Relaxed structures: Fm-3m ZrO2(111) on P-1 In4Sn3O12(01-1)

7 cells of ZrO2(111) on 1 of In4Sn3O12(01-1), with [1-21] along [100]; the film is strained by +0.6% and −0.7% in the plane and +0.2% along its normal. The learned potential PET-MAD placed the film on the substrate, for up to three pairs of terminations. DFT then relaxed up to 6 Å on each side of the interface, with the rest of the substrate held and the rest of the film rigid, and the same atoms of each slab alone.

The strained slab of Fm-3m ZrO2(111) alone (98 O and 49 Zr atoms), relaxed in r2SCAN+rVV10:
147
Lattice="6.1776 0 0 -3.0839 12.6525 0 0 0 33.6" pbc="T T F"
O 0.495 0.906 7.241
O 3.583 2.709 7.243
O 0.495 4.513 7.242
O 3.584 6.325 7.241
O 0.495 8.135 7.244
O 3.59 9.937 7.241
O 0.493 11.743 7.244
Zr 2.522 0.899 8.031
Zr -0.563 2.707 8.028
Zr 2.524 4.513 8.031
Zr -0.565 6.322 8.033
Zr 2.527 8.128 8.031
Zr -0.562 9.938 8.027
Zr 2.527 11.743 8.035
O 4.606 0.898 8.765
O 1.518 2.708 8.769
O 4.606 4.518 8.767
O 1.517 6.323 8.765
O -1.571 8.128 8.769
O 1.525 9.94 8.767
O -1.574 11.748 8.768
O 2.524 0.899 10.175
O -0.567 2.707 10.173
O 2.524 4.517 10.175
O -0.563 6.322 10.177
O 2.523 8.129 10.176
O -0.562 9.939 10.171
O 2.525 11.746 10.179
Zr 4.585 0.901 10.916
Zr 1.497 2.708 10.918
Zr 4.587 4.515 10.917
Zr 1.499 6.323 10.917
Zr -1.59 8.131 10.917
Zr 1.499 9.938 10.917
Zr -1.588 11.745 10.918
O 0.467 0.901 11.651
O 3.555 2.709 11.651
O 0.468 4.514 11.651
O 3.558 6.323 11.651
O 0.468 8.131 11.652
O 3.56 9.937 11.65
O 0.469 11.745 11.652
O 4.566 0.901 13.126
O 1.478 2.708 13.126
O 4.567 4.516 13.126
O 1.479 6.323 13.126
O -1.609 8.131 13.126
O 1.48 9.938 13.126
O -1.608 11.745 13.126
Zr 0.451 0.901 13.862
Zr 3.541 2.708 13.862
Zr 0.453 4.516 13.862
Zr 3.542 6.323 13.862
Zr 0.454 8.131 13.862
Zr 3.543 9.938 13.862
Zr 0.455 11.746 13.862
O 2.513 0.9 14.598
O -0.575 2.708 14.598
O 2.515 4.515 14.598
O -0.573 6.323 14.598
O 2.516 8.13 14.598
O -0.572 9.938 14.598
O 2.518 11.745 14.598
O 0.447 0.901 16.065
O 3.537 2.708 16.065
O 0.449 4.516 16.065
O 3.538 6.323 16.065
O 0.45 8.131 16.065
O 3.539 9.938 16.065
O 0.451 11.745 16.065
Zr 2.51 0.901 16.802
Zr -0.578 2.708 16.802
Zr 2.512 4.516 16.802
Zr -0.576 6.323 16.802
Zr 2.513 8.131 16.802
Zr -0.575 9.938 16.802
Zr 2.515 11.746 16.802
O 4.572 0.9 17.538
O 1.484 2.708 17.538
O 4.574 4.515 17.538
O 1.486 6.323 17.538
O -1.602 8.13 17.538
O 1.487 9.938 17.538
O -1.601 11.745 17.538
O 2.506 0.901 19.005
O -0.582 2.708 19.005
O 2.508 4.516 19.005
O -0.58 6.323 19.005
O 2.509 8.131 19.005
O -0.579 9.938 19.005
O 2.511 11.745 19.005
Zr 4.57 0.901 19.742
Zr 1.482 2.708 19.742
Zr 4.571 4.516 19.742
Zr 1.483 6.323 19.742
Zr -1.605 8.131 19.742
Zr 1.484 9.938 19.742
Zr -1.604 11.746 19.742
O 0.454 0.9 20.477
O 3.544 2.708 20.477
O 0.456 4.515 20.477
O 3.545 6.323 20.477
O 0.457 8.13 20.477
O 3.546 9.938 20.477
O 0.458 11.745 20.477
O 4.557 0.898 21.947
O 1.469 2.706 21.947
O 4.559 4.513 21.947
O 1.47 6.321 21.947
O -1.618 8.128 21.947
O 1.472 9.936 21.947
O -1.616 11.743 21.947
Zr 0.442 0.897 22.676
Zr 3.531 2.704 22.676
Zr 0.443 4.512 22.676
Zr 3.532 6.319 22.676
Zr 0.444 8.127 22.676
Zr 3.534 9.934 22.676
Zr 0.446 11.742 22.676
O 2.501 0.898 23.422
O -0.587 2.705 23.422
O 2.502 4.513 23.422
O -0.586 6.32 23.422
O 2.504 8.128 23.422
O -0.584 9.935 23.422
O 2.505 11.743 23.422
O 0.417 0.898 24.831
O 3.507 2.705 24.831
O 0.419 4.513 24.831
O 3.508 6.32 24.831
O 0.42 8.128 24.831
O 3.509 9.935 24.831
O 0.421 11.743 24.831
Zr 2.504 0.895 25.571
Zr -0.584 2.703 25.571
Zr 2.505 4.51 25.571
Zr -0.583 6.318 25.571
Zr 2.507 8.125 25.571
Zr -0.581 9.933 25.571
Zr 2.508 11.74 25.571
O 4.529 0.899 26.367
O 1.441 2.706 26.367
O 4.53 4.514 26.367
O 1.442 6.321 26.367
O -1.646 8.129 26.367
O 1.444 9.936 26.367
O -1.645 11.744 26.367

The interface (32 In, 194 O, 24 Sn and 49 Zr atoms), relaxed in r2SCAN+rVV10:
299
Lattice="6.1776 0 0 -3.0839 12.6525 0 0 0 56" pbc="T T F"
O 1.531 2.589 6.5
O 4.722 4.396 6.523
O 4.942 0.688 6.732
O 1.516 6.141 6.782
O 1.77 10.111 6.859
O -1.668 11.743 6.966
In 3.746 2.611 7.206
In 0.521 11.776 7.322
Sn 0.649 1.051 7.503
In 0.521 4.355 7.467
In 3.568 5.914 7.502
Sn 3.651 9.95 7.545
Sn 0.87 7.894 7.641
O 2.971 8.017 7.793
O -0.567 9.37 7.789
O -0.71 6.542 8.213
O 2.708 1.037 8.269
O -0.469 2.642 8.411
O 2.76 4.134 8.405
O 0.648 11.524 9.409
O 0.536 0.423 9.555
O 3.533 10.114 9.552
O 0.865 7.939 9.701
O 0.671 4.87 9.842
O 3.451 6.263 10.057
In -0.366 9.849 10.202
Sn 2.537 0.562 10.262
Sn -0.624 6.369 10.298
Sn 2.596 4.374 10.403
In -0.29 2.516 10.492
In 2.767 8.273 10.511
O 1.863 2.454 10.733
In 2.489 11.691 10.654
O 4.378 0.945 11.037
O 4.521 4.035 11.01
O -1.347 8.265 11.131
O -1.13 11.54 11.364
O 1.496 9.928 11.461
O -0.311 6.175 12.316
O 2.283 4.557 12.413
O 2.505 7.816 12.641
O -0.16 2.481 12.721
O 2.748 12.051 12.769
O 2.314 0.964 13.051
In 4.834 4.429 13.126
In 4.488 0.954 13.232
In -1.593 7.828 13.289
Sn -1.52 11.708 13.379
Sn 1.672 2.875 13.488
Sn 1.752 9.702 13.461
In 1.532 6.239 13.595
O -2.337 9.829 13.688
O 0.415 11.222 13.919
O 0.296 8.264 14.093
O 3.679 2.975 14.151
O 3.889 5.993 14.265
O 0.517 4.488 14.361
O 4.71 0.797 15.315
O -1.745 11.945 15.41
O 1.548 2.31 15.524
O 1.847 9.673 15.582
O 1.728 6.716 15.756
O -1.697 8.109 15.988
In 0.611 11.698 16.08
Sn 3.556 2.41 16.188
Sn 0.391 8.236 16.215
Sn 3.663 6.23 16.296
In 0.74 4.331 16.443
In -2.441 10.109 16.386
In 0.394 0.856 16.549
O 2.913 4.321 16.625
O -0.605 5.887 16.907
O 5.388 2.804 16.954
O -0.361 10.122 17.034
O 2.945 0.728 17.262
O 2.454 11.763 17.359
O 0.7 8.017 18.219
O 3.293 6.399 18.316
O 3.515 9.658 18.544
O 0.851 4.322 18.624
O 0.666 1.24 18.671
O 3.325 2.806 18.953
In -0.333 6.271 19.029
In -0.679 2.796 19.135
In -0.582 9.67 19.192
Sn 2.575 0.897 19.282
Sn 2.683 4.717 19.39
Sn 2.763 11.544 19.363
In 2.543 8.081 19.498
O -1.326 11.67 19.59
O 4.51 0.411 19.822
O 1.307 10.106 19.996
O 4.69 4.817 20.053
O -1.278 7.834 20.168
O 1.528 6.33 20.264
O -0.456 2.639 21.217
O 2.349 1.134 21.313
O 2.559 4.152 21.427
O 2.858 11.515 21.485
O 2.739 8.558 21.659
O -0.686 9.951 21.89
In 4.706 0.887 21.983
Sn 4.567 4.252 22.09
Sn 1.402 10.078 22.117
Sn -1.504 8.072 22.199
In 1.75 6.173 22.346
In -1.43 11.951 22.289
In 1.405 2.698 22.452
O 3.924 6.162 22.527
O 0.406 7.729 22.809
O 0.221 4.646 22.857
O 0.65 11.964 22.937
O 3.956 2.57 23.165
O 0.371 0.952 23.262
O 1.691 9.858 24.115
O -1.881 8.248 24.217
O -1.65 11.489 24.445
O 1.865 6.18 24.518
O 1.701 3.111 24.556
O 4.351 4.654 24.86
In 0.664 8.121 24.919
In 0.342 4.647 25.025
In 0.415 11.502 25.107
Sn 3.603 2.734 25.167
Sn 0.668 0.708 25.27
Sn 3.697 6.564 25.284
In 3.537 9.929 25.401
O 2.761 0.862 25.492
O 5.536 2.232 25.736
O 2.314 11.9 25.89
O -0.475 6.689 25.966
O 2.502 8.206 26.148
O -0.295 9.657 26.091
O 0.569 4.508 27.085
O 3.405 2.959 27.186
O 3.556 6.06 27.292
O 0.773 0.603 27.366
O -2.471 10.338 27.611
O 0.304 11.767 27.733
In -0.498 2.756 27.915
Sn -0.562 6.125 27.995
Sn 2.387 11.903 28.026
In 2.655 1.124 28.116
Sn -0.517 9.908 28.12
In 2.422 4.531 28.221
In 2.719 8.041 28.204
O -1.238 8 28.54
O 4.724 1.098 28.814
O 1.268 6.471 28.83
O 1.378 9.625 28.818
O 1.375 2.734 29.018
O 4.933 4.497 28.975
O 2.733 11.703 30.043
O -0.821 10.071 30.18
O 2.511 0.671 30.26
O 2.64 4.673 30.311
O 2.791 8.089 30.3
O 5.48 2.719 30.748
O -0.647 6.366 30.657
Zr 1.583 9.94 30.942
Zr 4.518 0.961 31.091
Zr 1.374 2.688 31.093
Zr 4.573 4.56 31.103
Zr 1.493 6.352 31.11
Zr -1.536 8.126 31.17
Zr -1.556 11.748 31.238
O 0.604 8.298 31.673
O 0.451 0.824 31.848
O 0.637 4.532 31.82
O 0.611 11.63 31.792
O 3.321 2.594 31.858
O 3.422 10.008 31.915
O 3.434 6.373 32.008
O -1.49 8.203 33.245
O 4.531 0.896 33.294
O 4.609 4.446 33.254
O 1.305 6.394 33.337
O -1.518 11.731 33.3
O 1.366 2.706 33.411
O 1.433 9.915 33.489
Zr 3.486 2.67 34.045
Zr 0.415 4.532 34.032
Zr 0.411 0.953 34.083
Zr 3.524 6.297 34.079
Zr 0.46 8.168 34.092
Zr 3.518 9.943 34.086
Zr 0.48 11.71 34.079
O 2.515 4.548 34.742
O 2.486 0.896 34.805
O 5.518 2.682 34.83
O -0.678 6.313 34.825
O 2.584 8.101 34.776
O 2.547 11.762 34.783
O -0.643 9.956 34.86
O 0.403 0.9 36.269
O 3.493 2.708 36.269
O 0.405 4.515 36.269
O 3.494 6.323 36.269
O 0.406 8.13 36.269
O 3.496 9.938 36.269
O 0.408 11.745 36.269
Zr 2.467 0.901 37.005
Zr -0.621 2.708 37.005
Zr 2.468 4.516 37.005
Zr -0.62 6.323 37.005
Zr 2.47 8.131 37.005
Zr -0.619 9.938 37.005
Zr 2.471 11.746 37.005
O 4.529 0.9 37.742
O 1.441 2.708 37.742
O 4.53 4.515 37.742
O 1.442 6.323 37.742
O -1.646 8.13 37.742
O 1.443 9.938 37.742
O -1.645 11.745 37.742
O 2.463 0.9 39.209
O -0.626 2.708 39.209
O 2.464 4.515 39.209
O -0.624 6.323 39.209
O 2.465 8.13 39.209
O -0.623 9.938 39.209
O 2.467 11.745 39.209
Zr 4.526 0.901 39.945
Zr 1.438 2.708 39.945
Zr 4.527 4.516 39.945
Zr 1.439 6.323 39.945
Zr -1.649 8.131 39.945
Zr 1.441 9.938 39.945
Zr -1.648 11.746 39.945
O 0.41 0.9 40.681
O 3.5 2.708 40.681
O 0.412 4.515 40.681
O 3.501 6.323 40.681
O 0.413 8.13 40.681
O 3.503 9.938 40.681
O 0.415 11.745 40.681
O 4.522 0.9 42.149
O 1.434 2.708 42.149
O 4.523 4.515 42.149
O 1.435 6.323 42.149
O -1.653 8.13 42.149
O 1.437 9.938 42.149
O -1.652 11.745 42.149
Zr 0.407 0.901 42.885
Zr 3.497 2.708 42.885
Zr 0.409 4.516 42.885
Zr 3.498 6.323 42.885
Zr 0.41 8.131 42.885
Zr 3.5 9.938 42.885
Zr 0.412 11.746 42.885
O 2.47 0.9 43.621
O -0.619 2.708 43.621
O 2.471 4.515 43.621
O -0.617 6.323 43.621
O 2.472 8.13 43.621
O -0.616 9.938 43.621
O 2.474 11.745 43.621
O 0.395 0.898 45.09
O 3.484 2.706 45.09
O 0.396 4.513 45.09
O 3.486 6.321 45.09
O 0.398 8.128 45.09
O 3.487 9.936 45.09
O 0.399 11.743 45.09
Zr 2.457 0.897 45.819
Zr -0.631 2.704 45.819
Zr 2.458 4.512 45.819
Zr -0.63 6.319 45.819
Zr 2.46 8.127 45.819
Zr -0.628 9.934 45.819
Zr 2.461 11.742 45.819
O 4.516 0.898 46.566
O 1.428 2.705 46.566
O 4.518 4.513 46.566
O 1.43 6.32 46.566
O -1.658 8.128 46.566
O 1.431 9.935 46.566
O -1.657 11.743 46.566
O 2.433 0.898 47.974
O -0.655 2.705 47.974
O 2.434 4.513 47.974
O -0.654 6.32 47.974
O 2.435 8.128 47.974
O -0.653 9.935 47.974
O 2.437 11.742 47.974
Zr 4.519 0.895 48.714
Zr 1.431 2.703 48.714
Zr 4.521 4.51 48.714
Zr 1.433 6.318 48.714
Zr -1.655 8.125 48.714
Zr 1.434 9.933 48.714
Zr -1.654 11.74 48.714
O 0.367 0.899 49.51
O 3.456 2.706 49.51
O 0.368 4.514 49.51
O 3.458 6.321 49.51
O 0.37 8.129 49.51
O 3.459 9.936 49.51
O 0.371 11.744 49.51
